Relaxed surfaces of SrZn11 (I41/amd)

Miller indices refer to the conventional cell with roughly a = 10.6 Å, c = 6.8 Å. A slab's termination, or an adsorbate's site, needn't be the most stable one. Unless it was free, the lattice is the bulk crystal's, which may come from another functional.

A (411) slab (10 Sr and 110 Zn atoms), relaxed in r2SCAN with the first 44 atoms held:
120
Lattice="12.5892 0 0 1.0544 12.6129 0 0 0 27.2146" pbc="T T F"
Zn 5.577 0.991 11.6
Zn 9.08 5.207 11.634
Zn 2.957 7.315 11.637
Zn 7.745 2.936 11.679
Sr 7.349 10.388 11.651
Zn 3.742 9.739 11.952
Zn 11.274 3.929 12.225
Zn 9.939 1.658 12.27
Zn 0.853 5.875 12.304
Sr 12.725 9.09 12.252
Zn 4.528 12.164 12.266
Zn 1.45 3.32 12.507
Zn 6.646 5.165 12.632
Zn 10.321 11.454 12.595
Zn 5.512 7.791 12.853
Zn 3.644 2.041 13.099
Zn 1.378 0.836 13.154
Zn 7.673 0.836 13.154
Zn 8.2 7.142 13.154
Zn 12.755 12.243 13.209
Zn 10.888 6.493 13.454
Zn 6.079 2.83 13.713
Zn 9.753 9.119 13.675
Zn 2.36 10.964 13.8
Zn 5.406 0.013 14.037
Zn 11.872 2.12 14.041
Zn 2.957 8.41 14.004
Sr 3.675 5.194 14.055
Zn 5.125 10.355 14.082
Zn 12.657 4.545 14.356
Zn 8.654 11.348 14.629
Zn 9.768 0.68 14.707
Sr 9.05 3.896 14.656
Zn 0.853 6.969 14.67
Zn 7.319 9.077 14.674
Zn 11.42 10.738 14.911
Zn 6.646 6.26 14.998
Zn 4.026 12.584 15.036
Zn 1.837 2.597 15.257
Zn 1.024 9.46 15.502
Zn 4.525 1.948 15.557
Zn 9.08 7.049 15.612
Zn 5.052 8.254 15.557
Zn 11.347 8.254 15.557
Zn 7.621 0.842 8.027
Zn 0.299 2.965 7.996
Zn 4.041 9.327 8.078
Zn 2.076 4.775 8.35
Zn 11.787 5.486 8.347
Zn 10.889 12.298 8.336
Zn 8.65 11.04 8.387
Zn 6.479 9.905 8.488
Zn 2.439 11.338 8.498
Zn 12.254 0.549 8.587
Zn 4.576 4.404 8.844
Zn 3.466 6.863 8.85
Zn 8.713 8.627 8.922
Sr 9.88 2.945 9.129
Zn 9.385 6.209 9.108
Zn 12.738 10.462 9.102
Zn 11.388 8.096 9.17
Zn 6.655 12.51 9.186
Zn 6.264 2.417 9.353
Sr 2.785 1.659 9.628
Zn 1.029 6.803 9.679
Zn 7.154 4.759 9.776
Zn 2.181 9.075 9.763
Zn 4.596 11.144 9.864
Zn 10.392 10.315 10.105
Zn 5.164 8.443 10.168
Zn 0.431 4.082 10.29
Zn 8.137 0.379 10.634
Zn 7.355 7.181 10.605
Zn 11.902 12.343 10.751
Zn 2.816 4.803 10.905
Zn 5.064 6.03 10.85
Zn 11.371 6.099 10.885
Zn 1.982 11.727 11.089
Zn 12.384 1.691 11.161
Zn 9.745 8.04 11.313
Zn 5.001 3.504 11.389
Zn 7.236 1.309 15.783
Zn 6.042 3.952 16.08
Zn 3.434 10.227 16.125
Zn 11.267 5.788 16.186
Sr 12.579 0.016 16.413
Zn 11.874 3.202 16.38
Zn 1.414 5.148 16.537
Zn 2.739 7.471 16.505
Zn 9.262 9.523 16.519
Zn 10.039 11.934 16.707
Zn 3.585 3.88 17.004
Zn 4.921 6.187 17.025
Zn 7.141 8.031 17.065
Sr 6.44 11.323 17.104
Zn 9.74 1.763 17.168
Zn 3.107 0.966 17.467
Zn 7.679 5.548 17.45
Zn 12.876 7.391 17.588
Zn 11.775 9.966 17.74
Zn 7.71 3.096 17.895
Zn 9.928 4.236 17.943
Zn 5.542 1.854 18.079
Zn 1.359 3.093 18.106
Zn 1.815 9.317 18.1
Zn 4.552 8.797 18.273
Zn 12.231 4.974 18.514
Zn 3.415 11.241 18.523
Zn 7.716 0.623 18.567
Zn 11.693 2.156 18.799
Zn 5.542 4.379 18.839
Zn 9.173 10.709 18.909
Zn 11.305 12.451 18.889
Sr 9.909 7.365 18.97
Zn 6.13 6.866 19.241
Zn 13.534 11.404 19.281
Zn 1.409 0.916 19.359
Zn 3.535 2.706 19.378
Zn 7.228 9.083 19.426
Sr 2.741 6.064 19.474

A (112) slab (8 Sr and 88 Zn atoms), relaxed in r2SCAN with the first 36 atoms held:
96
Lattice="8.2267 0 0 0 14.9819 0 0 0 27.0837" pbc="T T F"
Zn 4.131 3.117 11.147
Zn 0.017 8.119 11.147
Zn 3.812 11.865 11.85
Zn 7.925 14.354 11.85
Zn 5.809 1.274 11.909
Zn 1.696 9.963 11.909
Zn 2.84 5.019 12.429
Zn 6.953 6.217 12.429
Zn 0.052 1.873 12.52
Zn 4.165 9.364 12.52
Zn 1.377 12.51 12.612
Zn 5.491 13.708 12.612
Zn 2.521 2.472 13.131
Zn 6.635 8.765 13.131
Zn 0.405 4.374 13.191
Zn 4.519 6.863 13.191
Zn 4.2 0.628 13.893
Zn 0.087 10.608 13.893
Zn 1.406 0 14.068
Sr 5.519 3.745 14.068
Sr 1.406 7.491 14.068
Zn 5.519 11.236 14.068
Zn 3.462 13.109 14.068
Zn 7.576 13.109 14.068
Zn 6.838 0.628 14.244
Zn 2.725 10.608 14.244
Zn 2.406 4.374 14.946
Zn 6.519 6.863 14.946
Zn 0.29 2.472 15.006
Zn 4.404 8.765 15.006
Zn 1.434 12.51 15.525
Zn 5.548 13.708 15.525
Zn 2.76 1.873 15.617
Zn 6.873 9.364 15.617
Zn 8.198 5.019 15.708
Zn 4.085 6.217 15.708
Zn 7.071 0.422 7.738
Zn 2.958 10.815 7.738
Sr 0.074 3.733 7.838
Sr 4.187 7.504 7.838
Zn 6.445 12.91 7.937
Zn 2.331 13.309 7.937
Zn 1.477 0.76 7.991
Zn 5.59 10.476 7.991
Zn 0.278 11.306 8.026
Zn 4.391 14.913 8.026
Zn 3.145 2.545 8.637
Zn 7.259 8.692 8.637
Zn 5.129 4.325 8.809
Zn 1.015 6.912 8.809
Zn 5.56 1.875 9.289
Zn 1.447 9.361 9.289
Zn 4.349 12.469 9.287
Zn 0.236 13.749 9.287
Zn 2.725 5.054 9.4
Zn 6.838 6.182 9.4
Zn 7.999 1.305 10.034
Zn 3.886 9.931 10.034
Zn 1.861 11.88 10.12
Zn 5.974 14.339 10.12
Zn 1.51 3.1 10.749
Zn 5.623 8.136 10.749
Sr 2.836 0.014 10.943
Zn 6.876 3.71 10.939
Zn 2.763 7.527 10.939
Sr 6.95 11.223 10.943
Zn 0.707 5.571 10.974
Zn 4.821 5.665 10.974
Zn 7.229 11.837 16.227
Zn 3.116 14.381 16.227
Zn 5.195 1.224 16.274
Zn 1.082 10.013 16.274
Zn 6.868 3.075 16.826
Zn 2.755 8.162 16.826
Zn 6.133 5.576 17.107
Zn 2.02 5.66 17.107
Sr 8.188 0.061 17.286
Zn 4.077 3.663 17.271
Zn 8.191 7.574 17.271
Sr 4.074 11.175 17.286
Zn 1.422 3.121 17.526
Zn 5.536 8.116 17.526
Zn 3.07 1.24 18.197
Zn 7.183 9.996 18.197
Zn 0.844 11.888 18.257
Zn 4.957 14.33 18.257
Zn 8.2 5.244 18.671
Zn 4.087 5.993 18.671
Zn 6.62 12.553 18.668
Zn 2.506 13.665 18.668
Zn 5.52 1.787 18.812
Zn 1.406 9.449 18.812
Zn 7.825 2.838 19.224
Zn 3.712 8.398 19.224
Zn 5.815 4.276 19.295
Zn 1.702 6.96 19.295

A (301) slab (8 Sr and 88 Zn atoms), relaxed in r2SCAN with the first 35 atoms held:
96
Lattice="10.5938 0 0 5.2969 11.4952 0 0 0 27.3533" pbc="T T F"
Zn 5.297 10.452 11.426
Zn 3.993 0.264 11.591
Zn 6.6 0.264 11.591
Sr 5.297 5.459 11.818
Zn 1.304 1.088 12.019
Zn 9.29 1.088 12.019
Zn 3.105 3.007 12.014
Zn 7.489 3.007 12.014
Zn 10.594 6.968 12.602
Zn 7.489 10.244 12.834
Zn 13.699 10.244 12.834
Zn 5.297 1.975 12.993
Zn 7.945 7.723 12.993
Zn 13.242 7.723 12.993
Zn 8.402 5.201 13.153
Zn 12.786 5.201 13.153
Zn 5.297 8.477 13.385
Zn 3.105 0.943 13.973
Zn 7.489 0.943 13.973
Zn 9.29 2.861 13.968
Zn 11.897 2.861 13.968
Sr 10.594 9.986 14.169
Zn 3.993 3.686 14.396
Zn 6.6 3.686 14.396
Zn 10.594 4.993 14.56
Zn 3.993 6.3 14.725
Zn 6.6 6.3 14.725
Sr 0 0 14.952
Zn 7.489 9.043 15.148
Zn 13.699 9.043 15.148
Zn 9.29 7.125 15.153
Zn 11.897 7.125 15.153
Zn 5.297 1.509 15.736
Zn 8.402 4.786 15.968
Zn 12.786 4.786 15.968
Zn 2.15 0.584 7.709
Zn 8.444 0.584 7.709
Zn 4.001 2.351 7.75
Zn 6.593 2.351 7.75
Sr 5.297 9.366 7.777
Zn 9.332 3.054 8.102
Zn 11.855 3.054 8.102
Zn 5.297 4.422 8.412
Zn 9.272 5.728 8.47
Zn 11.916 5.728 8.47
Sr 10.594 10.833 8.499
Zn 3.993 6.514 8.801
Zn 6.601 6.514 8.801
Zn 8.305 8.308 8.859
Zn 12.883 8.308 8.859
Zn 10.594 0.864 9.39
Zn 3.071 4.212 9.579
Zn 7.523 4.212 9.579
Zn 10.594 7.507 9.709
Zn 2.641 1.716 9.94
Zn 7.952 1.716 9.94
Zn 7.476 10.642 9.864
Zn 13.711 10.642 9.864
Zn 5.297 2.387 10.308
Zn 4.014 8.323 10.84
Zn 6.58 8.323 10.84
Zn 8.418 6.393 10.873
Zn 12.769 6.393 10.873
Sr 10.594 3.92 11.008
Zn 9.288 9.142 11.204
Zn 11.899 9.142 11.204
Zn 5.297 8.054 16.126
Zn 2.569 2.268 16.189
Zn 8.025 2.268 16.189
Zn 8.309 11.217 16.303
Zn 12.879 11.217 16.303
Zn 10.594 3.094 16.418
Zn 9.315 8.873 17.017
Zn 11.873 8.873 17.017
Zn 7.517 7.028 17.071
Zn 13.671 7.028 17.071
Sr 5.297 4.458 17.318
Zn 10.594 11.037 17.527
Zn 6.572 9.622 17.785
Zn 14.616 9.622 17.785
Zn 1.318 0.794 18.094
Zn 9.276 0.794 18.094
Zn 3.963 1.574 18.308
Zn 6.631 1.574 18.308
Sr 10.594 5.98 18.339
Zn 2.348 3.541 18.543
Zn 8.245 3.541 18.543
Zn 5.297 7.425 18.811
Zn 10.594 2.751 18.987
Zn 8.485 10.688 19.044
Zn 12.703 10.688 19.044
Zn 3.179 5.813 19.345
Zn 7.415 5.813 19.345
Zn 8.201 8.191 19.356
Zn 12.986 8.191 19.356
Zn 10.594 9.133 19.503

A (111) slab (10 Sr and 110 Zn atoms), relaxed in r2SCAN with the first 54 atoms held:
120
Lattice="12.5892 0 0 -3.6745 12.041 0 0 0 29.4044" pbc="T T F"
Zn 9.618 8.445 12.048
Zn -1.305 6.408 12.067
Sr 0.919 3.98 12.184
Zn 5.376 10.001 12.184
Zn 6.325 1.563 12.321
Zn 3.89 2.562 12.302
Zn 2.821 8.817 12.735
Zn 0.03 0.759 12.755
Zn 9.901 4.32 12.814
Zn 8.064 10.341 12.814
Zn 7.183 7.881 12.873
Zn 0.718 11.865 12.892
Zn 3.323 6.079 13.326
Zn 0.889 7.078 13.307
Sr 6.295 4.66 13.443
Zn -1.837 10.681 13.443
Zn 10.185 0.195 13.58
Zn 8.519 2.232 13.56
Zn 2.224 1.429 13.994
Zn 9.116 6.45 14.014
Zn -1.378 8.011 14.073
Zn 4.917 8.011 14.073
Zn 0.718 9.571 14.132
Zn 11.284 2.551 14.151
Zn 4.989 1.748 14.585
Zn 3.323 3.785 14.566
Zn -0.919 5.34 14.702
Sr 3.539 11.361 14.702
Zn 8.945 8.943 14.839
Zn 6.51 9.942 14.819
Zn 9.116 4.156 15.253
Zn 1.769 5.68 15.332
Zn 2.65 8.14 15.273
Zn -0.068 11.701 15.332
Zn 0.889 3.221 15.39
Zn 7.012 7.204 15.41
Zn 9.618 1.418 15.844
Zn 7.183 2.418 15.824
Sr 0 0 15.961
Zn 4.457 6.02 15.961
Zn 0.216 7.576 16.098
Zn -1.45 9.613 16.078
Zn 2.821 1.79 16.532
Zn 4.844 8.81 16.512
Zn 4.917 3.35 16.591
Zn 11.211 3.35 16.591
Zn 7.012 4.911 16.649
Zn 1.315 9.932 16.669
Zn 7.609 9.129 17.103
Zn 5.943 11.166 17.083
Zn 5.376 0.68 17.22
Sr 9.833 6.701 17.22
Zn 0.216 5.282 17.337
Zn 2.65 4.283 17.357
Zn 6.315 5.601 7.877
Zn 6.986 3.274 8.301
Zn 4.383 4.107 8.307
Sr 9.964 1.877 8.416
Zn 1.891 7.95 8.738
Zn 8.61 5.247 8.939
Zn 2.218 5.165 9.044
Zn 4.332 6.698 9.036
Zn 2.266 10.579 9.002
Zn 0.252 3.598 9.15
Zn 6.96 0.985 9.358
Sr 7.24 8.578 9.544
Zn -0.004 6.238 9.564
Zn 4.913 11.078 9.594
Zn 2.716 2.609 9.751
Zn 10.25 7.127 9.759
Zn 0.236 1.284 10.103
Zn 4.562 0.484 10.211
Zn 3.784 8.938 10.195
Zn 5.482 2.946 10.338
Zn 10.677 4.504 10.272
Zn 6.343 5.422 10.425
Zn 7.159 11.697 10.68
Sr -0.075 9.342 10.822
Zn -3.022 10.798 10.837
Zn 8.176 3.352 10.899
Zn 3.889 4.835 11.105
Zn 2.253 6.831 11.083
Zn 2.328 0.588 11.415
Zn 8.547 6.079 11.477
Zn 2.857 11.105 11.529
Zn 8.589 0.681 11.551
Zn 10.711 2.193 11.586
Zn 4.993 7.225 11.639
Zn 8.067 1.031 17.798
Zn 3.491 10.605 17.779
Zn -0.714 11.524 17.78
Zn 0.709 2.601 17.933
Zn 8.964 3.502 17.986
Zn 6.13 7.083 17.966
Zn -2.757 9.83 18.249
Zn -0.327 8.819 18.482
Zn 10.832 1.513 18.61
Zn 4.893 4.941 18.574
Zn 6.501 2.938 18.717
Sr 2.672 7.437 18.696
Zn 0.848 0.307 18.934
Zn 7.613 10.854 19.008
Zn 11.221 4.078 19.163
Zn 7.419 5.315 19.242
Zn 5.556 9.265 19.174
Zn 1.299 10.777 19.283
Zn -0.397 6.455 19.646
Zn 1.27 4.571 19.661
Zn 7.963 8.035 19.676
Zn 6.581 0.682 19.829
Sr 3.535 2.102 19.889
Zn 5.439 12.028 19.952
Zn 9.657 5.865 20.157
Zn -2.066 8.258 20.265
Zn 3.632 10.393 20.326
Zn -1.051 10.722 20.294
Zn 0.184 2.446 20.526
Zn 11.338 0.366 21.038
Zn 9.015 10.077 21.052
Zn 1.14 0.273 21.517
